Relaxed point defects in CaGeO3 (I41/a)

Each is one defect in a periodic cell, named by the atoms that it adds and removes. Nearby atoms may have rearranged, and its site needn't be the most stable one. Unless it was free, the lattice is the bulk crystal's, which may come from another functional.

O in place of one Ge atom (Ca16Ge15O49, charge -6), loosely relaxed in r2SCAN:
80
Lattice="6.2594 -6.2594 6.1809 6.2594 6.2594 6.1809 -6.2594 -6.2594 6.1809" pbc="T T T"
O -0.414 -0.863 2.002
Ge 3.15 -3.042 3.114
Ca 1.383 -0.065 3.353
O 1.396 -2.535 3.523
O 3.578 1.107 3.728
Ge 0.234 -3.838 4.341
O 3.795 -2.586 4.857
O -0.916 -2.578 5.015
O 1.992 -0.313 5.442
O 5.443 2.047 5.79
Ge -2.912 -4.583 6.067
O 0.769 -4.531 6.128
O -0.423 -1.637 6.053
Ge 3.038 -1.502 6.118
Ca 3.161 -4.652 6.225
Ca 3.043 1.534 6.194
Ge 0.035 -6.241 6.265
O 5.416 -4.153 6.618
O -4.094 -5.698 6.725
O 4.257 -0.479 6.905
O 1.72 -6.776 6.97
O -2.324 -3.402 7.2
O 2.448 -2.718 7.228
O 3.624 3.6 7.417
Ca 0.054 -2.981 7.722
Ca 6.288 3.14 7.672
Ge 6.282 -3.11 7.765
O -0.542 -5.676 7.987
O 6.719 0.754 8.116
O 0.54 -0.804 8.299
O 3.489 -5.218 8.492
O -2.845 -7.536 8.608
O 2.664 1.349 8.556
O 1.3 -8.785 8.945
O 7.284 -4.051 8.87
O 5.229 -2.296 8.931
O 8.82 -0.907 8.932
Ge -1.636 -6.356 9.233
Ge 4.625 -6.37 9.22
Ca 9.28 -3.058 9.197
Ca 4.727 0.02 9.181
Ge 3.139 3.105 9.182
Ca 1.536 -6.203 9.286
Ca 3.119 -3.077 9.32
Ge 1.562 0.132 9.308
O 4.836 2.395 9.281
Ge 7.755 0.378 9.507
O 1.042 -3.931 9.673
O -1.191 -2.334 9.743
O 3.41 -7.606 9.779
O 9.225 1.474 9.97
O 2.793 -0.9 10.083
O -0.41 -7.058 10.276
O 5.55 -5.582 10.444
O 6.754 -0.608 10.738
Ge -0.051 -3.126 10.806
Ca 0.017 -9.354 10.865
Ca 6.192 -3.361 10.88
O 2.611 -9.837 10.952
O 8.535 -2.796 11.283
O 3.895 -3.414 11.412
O 2.163 -5.723 11.581
O 4.607 0.513 11.669
O 10.361 -0.442 11.751
O 0.824 -2.029 11.902
Ca 3.562 -7.665 12.183
Ca 0.088 -6.29 12.331
Ca 0.013 -12.471 12.372
Ge 9.18 -1.585 12.352
Ca 3.132 -1.474 12.372
Ge 3.245 -4.647 12.499
O 0.922 -8.364 12.798
O 6.879 -4.218 12.882
O 5.599 -1.72 12.861
O 4.261 -5.77 13.308
O 2.514 -3.48 13.712
Ge 6.288 -3.015 13.94
O 4.975 -3.479 15.068
Ca 4.734 -6.297 15.41
O 6.634 -5.317 16.535

O in place of one Ge atom (Ca16Ge15O49, charge +3, atomic moments summing to 0.9 μB), loosely relaxed in r2SCAN:
80
Lattice="6.2594 -6.2594 6.1809 6.2594 6.2594 6.1809 -6.2594 -6.2594 6.1809" pbc="T T T"
O -0.37 -0.841 2.099
Ca 1.586 -0.183 3.133
O 1.311 -2.628 3.543
O 3.564 0.96 3.735
Ge -0.024 -3.14 4.629
O 3.741 -2.732 4.882
O 1.774 -0.368 5.514
O 0.481 -4.472 5.72
O -0.529 -1.83 5.747
O 5.301 2.186 5.773
Ge -3.017 -4.7 6.106
Ca 2.876 -4.739 6.143
Ge 2.978 -1.595 6.128
Ge 0.014 0 6.18
Ca 3.1 1.573 6.158
Ca 6.257 6.175 6.179
O 1.657 -6.631 6.817
O -4.181 -5.762 6.862
O 4.173 -0.557 6.894
O -2.334 -3.492 7.167
O 2.26 -2.794 7.176
O 6.541 -1.713 7.527
Ca -0.041 -3.151 7.742
Ca 6.237 3.161 7.698
O -0.562 -5.736 7.895
O 0.506 -0.542 7.916
O 6.198 -4.107 8.054
O 6.592 0.878 8.241
O 5.331 -3.182 8.401
O 3.605 -5.287 8.519
O -2.792 -7.707 8.608
O 2.743 1.42 8.584
O 1.255 -8.841 8.817
O 7.245 -4.129 8.927
Ge -1.601 -6.455 9.189
Ca 1.534 -6.261 9.245
Ge 1.558 0.171 9.203
Ge 3.083 -9.357 9.258
Ge 4.662 -6.434 9.33
Ca 3.002 -3.186 9.283
Ca -3.102 -3.137 9.275
Ca 4.644 0.191 9.269
Ge 7.779 0.159 9.305
O -1.075 -2.237 9.643
O 0.971 -4.031 9.691
O 4.915 2.616 9.705
O 3.436 -7.628 9.949
O 2.695 -0.994 9.863
O 9.015 1.338 9.942
O -0.39 -7.12 10.28
O 6.644 -0.61 10.539
O 5.746 -5.709 10.614
Ca -0.01 -9.391 10.689
Ge -0.047 -3.089 10.799
Ca 6.233 -3.132 10.852
O 2.506 -9.851 11.018
O 3.951 -3.515 11.323
O 8.519 -2.746 11.331
O 2.142 -5.835 11.725
O 10.348 -0.413 11.741
O 4.45 0.344 11.657
O 0.855 -2.079 11.937
Ca -0.051 -6.046 12.246
Ca 3.284 -7.801 12.324
Ca 3.081 -1.574 12.342
Ge 6.177 -0.036 12.335
Ge 3.298 -4.717 12.426
Ge 9.189 -1.549 12.421
O 0.847 -8.661 12.828
O 6.791 -4.426 12.756
O 5.659 -1.854 12.761
O 4.533 -5.912 13.044
O 2.573 -3.663 13.711
O 9.902 -2.589 13.719
Ge 6.232 -3.14 13.874
O 2.568 -7.284 14.728
O 4.956 -3.705 15.01
Ge 3.13 -3.185 15.447
Ca 4.671 -6.29 15.455
O 6.613 -5.423 16.488

O in place of one Ge atom (Ca16Ge15O49, charge +1, atomic moments summing to 0.9 μB), loosely relaxed in r2SCAN:
80
Lattice="6.2594 -6.2594 6.1809 6.2594 6.2594 6.1809 -6.2594 -6.2594 6.1809" pbc="T T T"
O -0.387 -0.821 2.085
Ca 1.537 -0.078 3.12
O 1.297 -2.6 3.542
O 3.543 1.004 3.72
Ge -0.035 -3.127 4.627
O 3.697 -2.699 4.881
O 1.726 -0.347 5.497
O 0.486 -4.442 5.737
O -0.555 -1.841 5.758
O 5.412 2.057 5.779
Ge -3.038 -4.698 6.112
Ge 2.936 -1.564 6.122
Ca 3.152 1.581 6.11
Ca 6.278 -6.19 6.212
Ca 2.877 -4.707 6.153
Ca 6.221 -0.043 6.197
O 1.666 -6.605 6.85
O -4.11 -5.845 6.882
O 4.091 -0.499 6.883
O -2.324 -3.496 7.158
O 2.236 -2.769 7.175
O 3.681 3.666 7.521
Ca 6.261 3.141 7.679
Ca -0.059 -3.125 7.762
O -0.562 -5.688 7.901
O 0.482 -0.55 7.911
O 6.59 0.842 8.262
O 5.982 -3.901 8.434
O 3.57 -5.28 8.508
O 2.762 1.408 8.535
O -2.821 -7.676 8.617
O 5.403 -2.633 8.721
O 1.269 -8.849 8.809
O 7.239 -4.053 9.112
Ge -1.627 -6.414 9.178
Ca 3.126 -3.147 9.247
Ca 9.312 -3.113 9.222
Ge 1.563 0.182 9.173
Ge 4.642 -6.413 9.315
Ca 1.519 -6.207 9.298
Ca 4.656 0.113 9.266
Ge 7.785 0.148 9.326
Ge 9.37 3.101 9.277
O 1.034 -3.955 9.668
O -1.121 -2.285 9.688
O 4.956 2.613 9.653
O 3.424 -7.629 9.927
O 2.68 -0.984 9.861
O 8.999 1.364 9.959
O -0.418 -7.075 10.253
O 5.674 -5.735 10.642
O 6.677 -0.571 10.599
Ca -0.033 -9.339 10.719
Ge -0.034 -3.12 10.814
O 2.604 -9.906 10.944
Ca 6.228 -3.07 10.871
O 3.934 -3.516 11.356
O 8.55 -2.706 11.356
O 2.108 -5.807 11.719
O 4.46 0.348 11.658
O 10.365 -0.361 11.779
O 0.794 -2.018 11.939
Ca 3.153 -7.822 12.335
Ca 3.068 -1.583 12.331
Ge 6.227 -6.262 12.358
Ge 3.276 -4.723 12.442
Ge 9.21 -1.511 12.443
Ge 6.176 -0.005 12.355
O 0.846 -8.401 12.602
O 0.865 -9.785 12.747
O 6.757 -4.425 12.767
O 5.652 -1.825 12.808
O 4.495 -5.927 13.07
O 2.545 -3.65 13.721
Ge 6.222 -3.138 13.893
O 2.615 -7.245 14.76
O 4.927 -3.689 15.012
Ge 9.372 -3.111 15.415
Ca 4.669 -6.302 15.488
O 6.622 -5.416 16.453

O in place of one Ge atom (Ca16Ge15O49, charge -1, atomic moments summing to 0.9 μB), loosely relaxed in r2SCAN:
80
Lattice="6.2594 -6.2594 6.1809 6.2594 6.2594 6.1809 -6.2594 -6.2594 6.1809" pbc="T T T"
O -0.358 -0.814 2.043
Ca 1.537 0.078 3.046
Ge 2.904 -3.089 3.152
O 1.174 -2.61 3.506
O 3.576 0.984 3.71
Ge -0.101 -3.138 4.668
O 3.686 -2.681 4.785
O 1.764 -0.505 5.382
O 0.53 -4.406 5.759
O -0.545 -1.843 5.808
O 5.352 2.076 5.778
Ge -0.021 -6.221 6.148
Ge 2.98 -1.605 6.098
Ge -2.958 -4.698 6.151
Ca 3.2 -4.73 6.23
Ge 0.052 -0.025 6.154
Ca 6.241 0.013 6.18
Ca 3.074 1.554 6.178
O 5.429 -4.166 6.572
O 4.106 -0.496 6.838
O 1.708 -6.579 6.86
O -4.099 -5.816 6.867
O -2.276 -3.493 7.223
O 2.327 -2.816 7.174
O 3.706 3.683 7.565
Ge 6.245 -3.115 7.748
Ca 6.125 3.163 7.684
Ca 0.019 -3.15 7.779
O -0.552 -5.701 7.902
O 0.551 -0.626 7.904
O 6.628 0.893 8.26
O -2.814 -7.702 8.603
O 3.586 -5.296 8.593
O 2.81 1.404 8.599
O 7.304 -3.967 8.884
O 5.194 -2.283 8.906
O 1.448 -8.665 9.084
Ge -1.598 -6.446 9.181
Ca 4.684 -0.037 9.242
Ge 1.575 0.201 9.152
Ge 3.077 -9.334 9.315
Ge 4.7 -6.43 9.328
Ca 1.562 -6.337 9.294
Ca 3.124 -3.153 9.288
Ca 9.373 -3.127 9.3
Ge 7.84 0.196 9.312
O 1.042 -4.03 9.69
O -1.043 -2.3 9.681
O 4.912 2.595 9.699
O 2.624 -0.984 9.918
O 9.082 1.401 9.943
O 3.606 -7.63 10.073
O -0.427 -7.087 10.295
O 5.758 -5.733 10.598
O 6.794 -0.494 10.592
Ca 0.117 -9.347 10.79
Ge -0.003 -3.165 10.827
Ca 6.259 -3.182 10.925
O 2.569 -9.908 11.082
O 3.935 -3.538 11.369
O 8.549 -2.74 11.371
O 4.511 0.445 11.591
O 10.37 -0.492 11.718
O 2.131 -5.797 11.774
O 0.845 -2.109 11.973
Ca 3.103 -1.576 12.318
Ca 0.016 0.01 12.327
Ca 3.099 -7.829 12.413
Ge 3.332 -4.74 12.471
O 5.489 -1.636 12.519
Ge 9.185 -1.554 12.475
O 6.983 -4.629 12.599
O 0.842 -8.314 12.793
O 4.557 -5.925 13.087
O 2.63 -3.652 13.763
O 5.923 -3.299 13.931
O 2.665 -7.238 14.793
O 5.173 -3.694 14.867
Ca 4.714 -6.38 15.478
O 6.596 -5.401 16.398

O in place of one Ge atom (Ca16Ge15O49, charge -3, atomic moments summing to 0.9 μB), loosely relaxed in r2SCAN:
80
Lattice="6.2594 -6.2594 6.1809 6.2594 6.2594 6.1809 -6.2594 -6.2594 6.1809" pbc="T T T"
O -0.332 -0.819 2.028
Ca 1.555 0.083 3.062
Ge 3.002 -3.14 3.154
O 1.226 -2.642 3.498
O 3.597 1.012 3.697
Ge -0.055 -3.142 4.655
O 3.676 -2.698 4.857
O 1.787 -0.56 5.348
O 0.511 -4.424 5.764
O -0.512 -1.845 5.79
O 5.366 2.102 5.771
Ge -2.948 -4.665 6.142
Ge 2.979 -1.618 6.123
Ge 0.091 -0.002 6.125
Ca 3.202 -4.722 6.223
Ca 3.052 1.564 6.174
O 5.458 -4.19 6.573
O 1.727 -6.549 6.832
O 4.098 -0.484 6.848
O -4.07 -5.798 6.874
O -2.281 -3.459 7.228
O 2.323 -2.822 7.213
O 3.731 3.705 7.563
Ge 6.258 -3.117 7.74
Ca 6.204 3.149 7.688
Ca 0.019 -3.148 7.757
O -0.563 -5.675 7.892
O 0.581 -0.617 7.886
O 6.603 0.86 8.237
O -2.854 -7.671 8.628
O 3.59 -5.31 8.57
O 2.84 1.414 8.606
O 7.331 -3.943 8.877
O 5.183 -2.303 8.884
O 1.477 -8.648 9.083
Ge 1.602 0.204 9.134
Ge -1.603 -6.445 9.154
Ca 4.693 -0.051 9.248
Ge 3.091 -9.313 9.311
Ca 1.555 -6.361 9.254
Ge 4.716 -6.435 9.307
Ca 3.124 -3.174 9.308
Ca 9.389 -3.098 9.301
Ge 7.82 0.188 9.306
O 1.03 -4.036 9.678
O -1.019 -2.262 9.675
O 4.939 2.631 9.68
O 2.645 -0.997 9.885
O 8.989 1.363 10.019
O 3.624 -7.611 10.075
O -0.434 -7.072 10.282
O 5.771 -5.735 10.558
O 6.771 -0.517 10.554
Ca 0.127 -9.352 10.724
Ge 0.014 -3.143 10.82
Ca 6.27 -3.142 11.019
O 2.575 -9.87 11.086
O 3.925 -3.554 11.352
O 8.598 -2.706 11.358
O 4.495 0.512 11.555
O 10.413 -0.48 11.737
O 2.144 -5.775 11.801
O 0.892 -2.105 11.957
Ca -0.021 -6.234 12.335
Ca 0.065 0.004 12.318
Ge 6.199 -0.019 12.312
Ca 3.102 -7.803 12.395
Ca 3.229 -1.572 12.356
Ge 3.363 -4.718 12.511
O 7.048 -4.659 12.506
O 5.52 -1.635 12.531
Ge 9.203 -1.529 12.482
O 0.832 -8.298 12.783
O 4.568 -5.97 13.059
O 2.544 -3.688 13.771
O 5.284 -3.559 13.952
O 2.679 -7.215 14.773
O 4.814 -3.713 15.246
Ca 4.722 -6.311 15.474
O 6.644 -5.427 16.407

O in place of one Ge atom (Ca16Ge15O49, charge -5, atomic moments summing to 0.8 μB), loosely relaxed in r2SCAN:
80
Lattice="6.2594 -6.2594 6.1809 6.2594 6.2594 6.1809 -6.2594 -6.2594 6.1809" pbc="T T T"
O -0.437 -0.872 2.002
Ge 3.133 -3.073 3.093
Ca 1.391 -0.058 3.306
O 1.354 -2.578 3.504
O 3.594 1.065 3.743
Ge 0.095 -3.657 4.39
O 3.758 -2.653 4.839
O -0.96 -2.356 5.052
O 1.985 -0.358 5.4
O 5.431 2.061 5.805
O 0.708 -4.486 6.023
Ge -2.921 -4.614 6.074
Ge 3.027 -1.531 6.103
Ge 0.039 -6.234 6.239
Ca 6.262 -6.208 6.194
Ca 3.153 -4.676 6.221
O -0.496 -1.54 6.192
Ca 2.996 1.515 6.204
O 5.41 -4.142 6.622
O -4.096 -5.725 6.743
O 1.735 -6.708 6.928
O 4.229 -0.5 6.915
O -2.292 -3.457 7.202
O 2.434 -2.75 7.211
O 3.608 3.603 7.437
Ca 0.072 -2.977 7.745
Ca 6.285 3.169 7.659
Ge 6.29 -3.107 7.766
O -0.517 -5.706 7.978
O 6.744 0.822 8.221
O 0.599 -0.795 8.3
O 3.494 -5.227 8.503
O -2.841 -7.562 8.611
O 2.706 1.369 8.585
O 1.28 -8.775 8.938
O 7.305 -4.048 8.857
O 5.263 -2.28 8.95
Ge -1.621 -6.386 9.231
Ge 4.617 -6.385 9.247
Ca 9.336 -3.146 9.221
Ca 4.737 0.02 9.208
Ca 1.534 -6.2 9.304
Ca 3.137 -3.073 9.301
Ge 1.597 0.145 9.328
O 4.857 2.45 9.338
Ge 7.898 0.199 9.383
O 1.059 -3.937 9.684
O -1.161 -2.339 9.733
O 3.373 -7.597 9.804
O 9.129 1.415 9.945
O 2.817 -0.9 10.092
O -0.414 -7.058 10.31
O 5.579 -5.592 10.437
O 6.817 -0.49 10.665
Ge -0.036 -3.131 10.815
Ca 0.004 -9.345 10.869
Ca 6.188 -3.419 10.879
O 2.608 -9.847 10.972
O 8.521 -2.763 11.274
O 3.893 -3.415 11.394
O 2.126 -5.717 11.625
O 10.363 -0.454 11.714
O 4.608 0.484 11.661
O 0.829 -2.021 11.903
Ca 3.448 -7.659 12.321
Ca 0.055 -6.264 12.371
Ge 9.188 -1.579 12.362
Ca 3.129 -1.486 12.363
Ge 3.235 -4.63 12.486
O 0.907 -8.337 12.799
O 5.649 -1.734 12.8
O 6.902 -4.239 12.895
O 4.26 -5.713 13.322
O 2.499 -3.467 13.705
Ge 6.282 -3.03 13.929
O 2.665 -7.287 14.899
O 4.961 -3.497 15.058
Ca 4.82 -6.311 15.371
Ge 9.373 -3.127 15.388
O 6.65 -5.311 16.538

Ca in place of one O atom (Ca17Ge16O47, charge +2), loosely relaxed in r2SCAN:
80
Lattice="6.2594 -6.2594 6.1809 6.2594 6.2594 6.1809 -6.2594 -6.2594 6.1809" pbc="T T T"
O -0.45 -0.834 2.118
Ca 1.529 0.027 3.023
Ge 3.194 -3.075 3.16
O 1.32 -2.584 3.407
O 3.574 0.978 3.746
Ge 0.063 -3.13 4.589
O 3.683 -2.609 4.88
O 1.727 -0.344 5.426
O 0.647 -4.462 5.568
O -0.513 -1.849 5.743
O 5.345 2.071 5.776
Ge -3.111 -4.697 6.144
Ge 2.898 -1.547 6.116
Ca 6.085 -0.042 6.136
Ca 3.095 1.578 6.143
Ca 6.19 -6.237 6.204
Ge 0.051 -0.07 6.197
Ca 3.192 -4.655 6.317
O 5.392 -4.117 6.69
O 1.861 -6.622 6.892
O -4.251 -5.775 6.914
O 4.024 -0.462 6.891
O -2.329 -3.532 7.188
O 2.218 -2.762 7.161
O 3.731 3.556 7.583
Ca -0.021 -3.278 7.702
Ca 6.103 3.172 7.706
Ge 6.286 -3.062 7.807
O -0.601 -5.774 7.86
O 0.548 -0.592 7.92
O 6.603 0.826 8.366
O -2.829 -7.669 8.562
O 2.785 1.394 8.618
O 3.568 -5.238 8.674
O 1.322 -8.862 8.848
O 7.315 -3.957 8.941
O 5.323 -2.156 9.009
Ca 1.491 -6.299 9.131
Ge -1.624 -6.456 9.191
Ca 3.122 -3.074 9.183
Ge 1.584 0.161 9.205
Ge 3.106 -9.402 9.339
Ca -3.109 -3.133 9.265
Ca 4.631 0.037 9.263
Ge 4.629 -6.421 9.385
O -1.019 -2.331 9.635
O 1.078 -4.085 9.741
O 9.097 1.408 9.725
O 4.924 2.639 9.735
O 2.627 -1.029 9.92
O 3.384 -7.607 9.996
O -0.392 -7.124 10.239
Ca 7.925 -0.308 10.556
O 5.638 -5.679 10.703
Ge -0.003 -3.175 10.815
Ca 0.031 -9.396 10.908
Ca 6.216 -3.287 10.864
O 2.484 -9.85 11.047
O 3.922 -3.44 11.224
O 8.483 -2.563 11.348
O 10.316 -0.461 11.623
O 4.248 0.349 11.633
O 0.776 -2.096 11.995
O 2.113 -5.764 12.307
Ge 3.548 -4.689 12.299
Ca 2.959 -1.551 12.291
Ge 5.927 -0.242 12.34
Ca 3.148 -7.907 12.373
Ge 9.314 -1.573 12.583
O 0.86 -8.289 12.813
O 6.848 -4.49 12.833
O 5.496 -2.073 12.937
O 4.597 -5.908 13.073
O 2.683 -3.8 13.699
Ge 6.261 -3.241 14.003
Ge 2.059 -5.524 14.277
O 2.7 -7.144 14.706
O 4.986 -3.704 15.165
Ca 4.803 -6.338 15.503
O 6.661 -5.426 16.483

Ca in place of one O atom (Ca17Ge16O47, charge +4), loosely relaxed in r2SCAN:
80
Lattice="6.2594 -6.2594 6.1809 6.2594 6.2594 6.1809 -6.2594 -6.2594 6.1809" pbc="T T T"
O -0.369 -0.872 2.098
Ge 3.126 -3.096 3.1
Ca 1.555 0.022 3.052
O 1.303 -2.573 3.577
O 3.644 0.991 3.699
Ge -0.055 -3.049 4.641
O 3.71 -2.547 4.791
O 1.653 -0.339 5.453
Ge 4.211 3.916 5.582
O 0.408 -4.351 5.795
O -0.611 -1.774 5.752
O 5.306 2.351 5.775
Ge -3.082 -4.628 6.035
Ge -0.304 -6.044 6.091
Ca 3.266 -4.601 6.124
Ge 2.891 -1.545 6.056
Ca 6.259 -6.151 6.243
Ca 2.923 1.446 6.244
Ca 6.183 0.004 6.303
O 5.382 -4.083 6.62
O -4.131 -5.743 6.847
O 4.037 -0.469 6.832
O -2.244 -3.506 7.078
O 2.254 -2.779 7.114
O 3.777 3.529 7.483
Ge 6.282 -3.052 7.746
Ca 0.005 -3.02 7.721
Ca 6.344 3.109 7.835
O -0.351 -5.78 7.895
O 0.418 -0.553 7.903
O 3.419 -5.446 8.424
O -2.745 -7.651 8.522
O 6.589 0.786 8.467
O 2.707 1.375 8.603
O 1.33 -8.765 8.682
O 7.267 -4.004 8.864
O 5.282 -2.179 8.931
Ca -3.19 -3.216 9.105
Ca 4.541 -0.028 9.146
Ge -1.557 -6.461 9.197
Ca 3.231 -3.16 9.16
Ge 1.492 0.15 9.203
Ge 3.16 3.115 9.233
Ge 4.624 -6.463 9.268
Ge 7.886 0.189 9.465
Ca 1.559 -6.16 9.618
O 1.084 -3.921 9.59
O 4.931 2.596 9.734
O 3.425 -7.658 9.938
O 2.532 -1.087 9.87
O -1.139 -2.223 10.037
O 9.103 1.43 9.999
O -0.372 -7.057 10.329
O 5.61 -5.668 10.585
Ca 0.021 -9.346 10.847
Ca 6.239 -3.2 10.779
Ge 0.261 -3.079 10.834
O 2.477 -9.841 10.945
O 7.16 -0.461 11.049
O 8.819 -2.848 11.317
O 3.933 -3.456 11.367
O 4.354 0.354 11.53
O 2.021 -5.661 11.787
O 10.335 -0.577 11.9
O 0.874 -2.03 12.073
Ge 6.169 -6.246 12.318
Ca 3.069 -1.534 12.321
Ca 3.092 -7.765 12.38
Ge 3.278 -4.646 12.469
O 5.916 -1.786 12.74
O 0.883 -8.283 12.778
O 6.748 -4.428 12.76
Ca 8.347 -1.293 12.981
O 4.459 -5.885 13.052
O 2.533 -3.628 13.766
Ge 6.193 -3.148 13.897
O 2.66 -7.26 14.901
O 4.951 -3.66 15.037
Ca 4.677 -6.185 15.421
O 6.579 -5.41 16.472

Ca in place of one O atom (Ca17Ge16O47, charge -2), loosely relaxed in r2SCAN:
80
Lattice="6.2594 -6.2594 6.1809 6.2594 6.2594 6.1809 -6.2594 -6.2594 6.1809" pbc="T T T"
O -0.398 -0.86 2.112
Ca 1.541 0.02 3
Ge -3.093 -3.101 3.072
O 1.355 -2.619 3.272
O -1.248 -3.555 3.512
O 3.346 1.04 4.005
Ge 0.086 -2.906 4.51
O 3.714 -2.644 4.848
O 1.547 -0.933 5.179
O 0.58 -4.225 5.615
O 5.5 2.021 5.638
O -0.735 -1.824 5.699
Ge -3.008 -4.657 6.119
Ca 3.232 -4.687 6.139
Ge 2.914 -1.622 6.08
Ge 0.07 -0.142 6.052
Ca 6.208 -6.271 6.237
Ca 6.238 -0.055 6.228
Ca 3.228 1.746 6.219
O 5.436 -4.165 6.616
O 4.005 -0.431 6.744
O -4.122 -5.793 6.855
O 2.326 -2.868 7.149
O -2.346 -3.493 7.244
O 3.805 3.621 7.547
Ca 6.184 3.138 7.643
Ca -0.009 -3.125 7.746
Ge 6.315 -3.115 7.734
O 0.619 -0.78 7.769
Ca 0.046 -7.589 7.957
O 6.614 0.932 8.156
O -0.598 -5.4 8.371
O -2.587 -7.55 8.63
O 3.548 -5.233 8.553
O 2.941 1.4 8.608
O 5.292 -2.197 8.832
O 1.378 -9.005 8.893
O 7.343 -3.988 8.865
Ge 1.498 0.267 9.051
Ca 3.214 -2.995 9.151
Ca 4.66 0.01 9.184
Ge 7.856 0.249 9.178
Ge -3.015 -9.373 9.268
Ge 4.607 -6.427 9.287
Ca 9.369 -3.043 9.362
Ge -1.67 -6.21 9.519
Ca 1.648 -5.883 9.67
O 1.187 -3.755 9.688
O -1.051 -2.238 9.663
O 2.616 -0.925 9.797
O 8.981 1.398 9.95
O 3.389 -7.581 9.955
O -0.335 -7.101 10.316
O 6.742 -0.466 10.381
O 5.629 -5.725 10.57
Ge 0.039 -3.03 10.799
Ca 0.113 -9.474 10.857
Ca 6.317 -3.246 10.86
O 2.596 -9.833 11.033
O 3.875 -3.468 11.19
O 8.569 -2.628 11.415
O 4.426 0.456 11.535
O 10.351 -0.464 11.74
O 2.208 -5.725 11.858
O 0.845 -2.041 12.016
Ge 6.265 0.278 12.004
Ca 3.061 -1.54 12.236
O 7.24 -4.849 12.309
Ca 3.153 -7.802 12.399
Ge 3.46 -4.61 12.438
Ge 9.052 -1.395 12.652
O 0.91 -8.339 12.762
O 5.637 -2.913 12.966
O 4.684 -5.778 13.094
O 2.727 -3.548 13.69
Ge 6.431 -4.126 14.044
O 2.702 -7.194 14.698
O 4.938 -3.793 15.341
Ca 4.677 -6.248 15.615
O 6.685 -5.577 16.588

Ca in place of one O atom (Ca17Ge16O47, charge -4), loosely relaxed in r2SCAN:
80
Lattice="6.2594 -6.2594 6.1809 6.2594 6.2594 6.1809 -6.2594 -6.2594 6.1809" pbc="T T T"
O -0.436 -0.78 2.141
Ca 1.558 -0.015 3.092
O 1.326 -2.453 3.423
O 3.517 0.982 3.93
Ge -0.003 -2.974 4.495
O 3.735 -2.584 4.813
O 0.613 -4.278 5.487
O 1.833 -0.417 5.453
O -0.494 -1.845 5.748
O 5.494 2.073 5.711
Ge -2.943 -4.708 6.035
Ca 3.06 -4.735 6.062
Ge 3.04 -1.545 6.088
Ca 6.222 -6.189 6.246
Ge 0.124 -0.094 6.218
Ca 3.159 1.584 6.182
O 5.324 -4.137 6.606
O -4.077 -5.803 6.801
O 4.234 -0.485 6.813
O -2.276 -3.483 7.083
O 2.327 -2.753 7.081
O 3.754 3.453 7.484
Ca 0.112 -3.297 7.719
Ge 6.292 -3.121 7.69
Ca 6.175 3.209 7.674
O 0.714 -0.721 7.928
O 2.343 -5.259 8.031
Ca 1.003 -7.08 8.064
O -0.732 -5.467 8.102
O 6.589 0.962 8.22
O 2.888 1.28 8.625
O -2.689 -7.581 8.656
O 7.325 -4.03 8.791
O 5.265 -2.288 8.846
Ca 3.218 -3.205 9.041
Ca -3.101 -3.192 9.193
Ca 4.718 -0.056 9.178
Ge 1.656 0.088 9.21
Ge 7.85 0.193 9.161
Ge -3.113 -9.333 9.275
Ge -1.577 -6.328 9.349
Ge 4.654 -6.12 9.323
O -1.091 -2.29 9.587
O 4.924 2.709 9.674
O 1.134 -3.644 9.772
O 3.157 -7.641 9.851
O 2.754 -1.089 9.912
O 8.974 1.389 9.885
Ca 1.968 -5.596 10.141
O -0.159 -6.989 10.246
O 6.746 -0.601 10.332
O 5.947 -5.726 10.705
Ca 0.109 -9.415 10.784
Ca 6.337 -3.19 10.817
Ge -0.047 -2.951 10.843
O 2.53 -9.935 10.964
O 3.815 -3.588 11.153
O 8.659 -2.864 11.23
O 4.513 0.4 11.506
O 10.452 -0.547 11.618
O 0.788 -1.941 12.024
Ge 6.353 0.176 12.02
Ca 3.218 -7.807 12.346
O 2.355 -5.659 12.269
Ca 3.14 -1.598 12.255
Ca 0.087 -6.231 12.409
Ge 9.124 -1.546 12.404
O 0.89 -8.342 12.725
Ge 3.758 -4.545 12.697
O 7.012 -4.636 12.827
O 5.735 -2.014 12.84
O 4.7 -6.233 13.157
Ge 5.805 -3.57 13.732
O 2.593 -3.438 13.744
O 2.668 -7.292 14.738
O 7.401 -2.972 14.913
O 4.898 -3.759 15.354
Ge 9.283 -3.136 15.352
Ca 4.7 -6.336 15.532
O 6.691 -5.534 16.468
